Relaxed structures: Pm-3m ScPt3(110) on Cmc21 Bi2GeO5(110)

2 cells of ScPt3(110) on 1 of Bi2GeO5(110), with [1-10] along [001]; the film is strained by +4.5% and −4.7% in the plane and −0.1% along its normal. The learned potential PET-MAD placed the film on the substrate, for up to three pairs of terminations. DFT then relaxed up to 6 Å on each side of the interface, with the rest of the substrate held and the rest of the film rigid, and the same atoms of each slab alone.

The interface (16 Bi, 8 Ge, 40 O, 30 Pt and 10 Sc atoms), relaxed in r2SCAN+rVV10:
104
Lattice="5.356 0 0 0 8.3015 0 0 0 48" pbc="T T F"
Bi 4.975 4.072 6.891
O 3.476 5.552 7.266
O 3.787 2.497 7.475
O 0.701 3.326 8.502
Ge 2.99 6.582 8.579
O 3.189 8.277 8.573
Bi 5.094 1.25 8.696
O 1.252 6.256 8.884
Bi 2.475 3.513 9.968
O 3.907 5.916 9.977
Ge 0.277 6.038 10.376
O 4.147 1.88 10.494
O 1.452 1.786 10.691
O 0.794 4.546 11.069
O 0.457 7.396 11.426
Bi 2.665 0.076 11.559
Bi 5.35 2.529 12.238
O 3.13 3.69 12.271
O 4.139 0.833 13.13
O 1.461 0.799 13.228
O 3.13 6.559 13.275
Ge 2.844 4.867 13.509
Bi 0.017 7.514 13.917
O 1.132 4.69 14.014
O 3.81 4.366 14.942
Bi 2.695 1.542 15.039
Ge 0.166 4.189 15.447
O 0.452 2.497 15.68
O 4.139 8.257 15.727
O 1.461 8.222 15.826
O 0.452 5.366 16.684
Bi 2.695 6.513 16.778
Bi 0.017 0.732 17.353
O 3.13 1.878 17.447
O 4.139 7.324 18.306
O 1.461 7.289 18.404
O 3.13 4.748 18.451
Ge 2.844 3.056 18.684
Bi 0.017 5.703 19.093
O 1.132 2.879 19.19
O 3.81 2.554 20.118
Bi 2.695 8.032 20.215
Ge 0.166 2.378 20.623
O 0.452 0.685 20.856
O 4.139 6.446 20.903
O 1.461 6.411 21.002
O 0.489 3.518 21.887
Bi 2.626 4.655 22.053
O 3.191 0.239 22.482
Bi 5.342 7.291 22.453
O 1.426 5.534 23.648
O 4.064 5.587 23.631
Ge 2.872 1.282 23.819
O 2.979 2.992 23.782
O 1.258 0.718 24.364
Bi 0.057 4.087 24.607
O 3.931 0.552 25.067
Bi 2.761 6.296 25.358
Ge 0.181 0.688 25.746
O 4.287 5.085 26.24
O 1.432 4.872 26.268
O 0.394 7.629 26.844
O 0.32 2.009 26.854
Bi 2.917 2.845 27.433
Sc 0.237 5.718 27.717
Sc 0.347 0.737 28.583
Pt 3.022 0.647 28.956
Pt 2.982 5.027 28.961
Pt 1.632 2.861 30.03
Pt 4.364 2.874 30.023
Pt 1.633 6.981 30.061
Pt 4.363 6.972 30.063
Pt 0.317 0.784 31.428
Pt 0.322 4.894 31.426
Sc 2.997 0.806 31.549
Sc 3.001 4.905 31.563
Pt 1.649 2.841 32.899
Pt 4.346 2.842 32.9
Pt 1.652 6.993 32.888
Pt 4.346 6.993 32.89
Sc 0.32 0.767 34.274
Pt 2.998 0.767 34.274
Sc 0.32 4.918 34.274
Pt 2.998 4.918 34.274
Pt 1.659 2.842 35.677
Pt 4.337 2.842 35.677
Pt 1.659 6.993 35.677
Pt 4.337 6.993 35.677
Pt 0.321 0.769 37.057
Sc 3.001 0.767 37.057
Pt 0.321 4.92 37.057
Sc 3.001 4.918 37.057
Pt 1.665 2.844 38.412
Pt 4.342 2.844 38.415
Pt 1.665 6.994 38.412
Pt 4.342 6.995 38.415
Pt 3.004 0.772 39.829
Pt 3.004 4.923 39.829
Sc 0.325 0.771 39.903
Sc 0.325 4.922 39.903
Pt 1.66 2.846 41.112
Pt 4.362 2.847 41.115
Pt 1.66 6.997 41.112
Pt 4.362 6.998 41.115

The strained slab of Pm-3m ScPt3(110) alone (30 Pt and 10 Sc atoms), relaxed in r2SCAN+rVV10:
40
Lattice="5.356 0 0 0 8.3015 0 0 0 25.6" pbc="T T F"
Sc 0.321 0.769 6.631
Sc 0.321 4.92 6.631
Pt 2.999 0.769 6.782
Pt 2.999 4.92 6.782
Pt 1.649 2.844 7.842
Pt 4.348 2.844 7.843
Pt 1.649 6.995 7.842
Pt 4.348 6.995 7.843
Pt 0.321 0.768 9.313
Pt 0.321 4.919 9.313
Sc 2.999 0.768 9.394
Sc 2.999 4.919 9.394
Pt 1.653 2.843 10.744
Pt 4.342 2.843 10.744
Pt 1.653 6.994 10.744
Pt 4.342 6.994 10.744
Sc 0.319 0.767 12.13
Pt 2.997 0.767 12.13
Sc 0.319 4.918 12.13
Pt 2.997 4.918 12.13
Pt 1.658 2.843 13.534
Pt 4.336 2.843 13.534
Pt 1.658 6.993 13.534
Pt 4.336 6.993 13.534
Pt 0.32 0.769 14.914
Sc 2.999 0.767 14.914
Pt 0.32 4.92 14.914
Sc 2.999 4.918 14.914
Pt 1.664 2.844 16.268
Pt 4.341 2.844 16.272
Pt 1.664 6.995 16.268
Pt 4.341 6.995 16.272
Pt 3.003 0.772 17.686
Pt 3.003 4.923 17.686
Sc 0.324 0.771 17.759
Sc 0.324 4.922 17.759
Pt 1.659 2.847 18.969
Pt 4.361 2.848 18.971
Pt 1.659 6.997 18.969
Pt 4.361 6.998 18.971

The interface (16 Bi, 8 Ge, 40 O, 30 Pt and 10 Sc atoms), relaxed in r2SCAN+rVV10:
104
Lattice="5.356 0 0 0 8.3015 0 0 0 48" pbc="T T F"
Bi 4.975 4.072 7.058
O 3.476 5.552 7.432
O 3.787 2.497 7.641
O 0.701 3.326 8.669
Ge 2.99 6.582 8.745
O 3.189 8.277 8.739
Bi 5.094 1.25 8.862
O 1.252 6.256 9.05
Bi 2.475 3.513 10.134
O 3.907 5.916 10.144
Ge 0.277 6.038 10.542
O 4.147 1.88 10.66
O 1.452 1.786 10.857
O 0.794 4.546 11.235
O 0.457 7.396 11.592
Bi 2.665 0.076 11.726
Bi 5.35 2.529 12.404
O 3.13 3.69 12.438
O 4.139 0.833 13.296
O 1.461 0.799 13.395
O 3.13 6.559 13.442
Ge 2.844 4.867 13.675
Bi 0.017 7.514 14.083
O 1.132 4.69 14.18
O 3.81 4.366 15.108
Bi 2.695 1.542 15.205
Ge 0.166 4.189 15.613
O 0.452 2.497 15.847
O 4.139 8.257 15.894
O 1.461 8.222 15.992
O 0.452 5.366 16.851
Bi 2.695 6.513 16.945
Bi 0.017 0.732 17.52
O 3.13 1.878 17.614
O 4.139 7.324 18.472
O 3.13 4.748 18.618
O 1.461 7.289 18.571
Ge 2.844 3.056 18.851
Bi 0.017 5.703 19.259
O 1.132 2.879 19.356
O 3.81 2.554 20.284
Bi 2.695 8.032 20.381
Ge 0.166 2.378 20.789
O 0.452 0.685 21.023
O 4.139 6.446 21.07
O 1.461 6.411 21.168
O 0.474 3.553 22.03
Bi 2.696 4.699 22.137
O 3.148 0.075 22.698
Bi 0.011 7.23 22.666
O 3.158 2.962 23.736
O 4.125 5.554 23.709
O 1.513 5.468 23.815
Ge 2.804 1.283 23.871
O 1.058 1.186 24.238
Bi 5.343 3.972 24.547
O 3.757 0.742 25.307
Ge 0.151 0.52 25.639
Bi 2.625 6.185 25.6
O 0.464 7.16 25.798
O 4.016 4.545 26.344
O 1.385 4.574 26.428
O 0.535 1.699 26.878
Bi 2.725 2.805 26.98
Pt 1.177 4.799 28.571
Pt 3.904 4.836 28.561
Pt 1.044 0.586 28.66
Pt 3.742 0.57 28.653
Pt 2.504 2.687 29.936
Sc 5.177 2.721 29.865
Sc 5.15 6.852 29.914
Pt 2.458 6.862 29.961
Pt 1.141 0.623 31.345
Pt 1.138 4.773 31.257
Pt 3.825 4.793 31.258
Pt 3.818 0.644 31.352
Sc 2.48 2.73 32.703
Pt 5.16 2.722 32.692
Sc 2.479 6.846 32.694
Pt 5.157 6.848 32.711
Pt 1.145 0.637 34.077
Pt 3.823 0.637 34.077
Pt 1.145 4.788 34.077
Pt 3.823 4.788 34.077
Pt 2.484 2.713 35.481
Sc 5.162 2.713 35.481
Pt 2.484 6.864 35.481
Sc 5.162 6.864 35.481
Pt 1.141 0.639 36.865
Pt 3.83 0.637 36.864
Pt 1.141 4.79 36.865
Pt 3.83 4.788 36.864
Sc 2.485 2.715 38.224
Sc 2.485 6.865 38.224
Pt 5.164 2.716 38.31
Pt 5.164 6.867 38.31
Pt 1.145 0.642 39.767
Pt 3.833 0.643 39.765
Pt 1.145 4.793 39.767
Pt 3.833 4.794 39.765
Pt 2.489 2.718 40.851
Pt 2.489 6.869 40.851
Sc 5.166 2.719 40.98
Sc 5.166 6.87 40.98

The strained slab of Pm-3m ScPt3(110) alone (30 Pt and 10 Sc atoms), relaxed in r2SCAN+rVV10:
40
Lattice="5.356 0 0 0 8.3015 0 0 0 25.6" pbc="T T F"
Pt 1.175 0.631 6.628
Pt 3.882 0.631 6.629
Pt 1.174 4.781 6.629
Pt 3.881 4.781 6.629
Pt 2.525 2.706 7.928
Sc 5.204 2.706 7.863
Pt 2.526 6.857 7.927
Sc 5.204 6.857 7.863
Pt 1.19 0.63 9.322
Pt 3.858 0.63 9.323
Pt 1.19 4.781 9.323
Pt 3.859 4.781 9.323
Sc 2.523 2.706 10.694
Pt 5.201 2.705 10.703
Sc 2.523 6.856 10.693
Pt 5.202 6.856 10.703
Pt 1.184 0.63 12.067
Pt 3.862 0.63 12.067
Pt 1.184 4.78 12.067
Pt 3.862 4.78 12.067
Pt 2.523 2.705 13.471
Sc 5.201 2.705 13.471
Pt 2.523 6.856 13.471
Sc 5.201 6.856 13.471
Pt 1.18 0.631 14.854
Pt 3.868 0.63 14.854
Pt 1.18 4.782 14.854
Pt 3.868 4.78 14.854
Sc 2.524 2.707 16.213
Sc 2.524 6.857 16.213
Pt 5.203 2.708 16.299
Pt 5.203 6.859 16.299
Pt 1.183 0.634 17.756
Pt 3.872 0.635 17.755
Pt 1.183 4.785 17.756
Pt 3.872 4.786 17.755
Pt 2.528 2.71 18.84
Pt 2.528 6.861 18.84
Sc 5.205 2.712 18.969
Sc 5.205 6.862 18.969
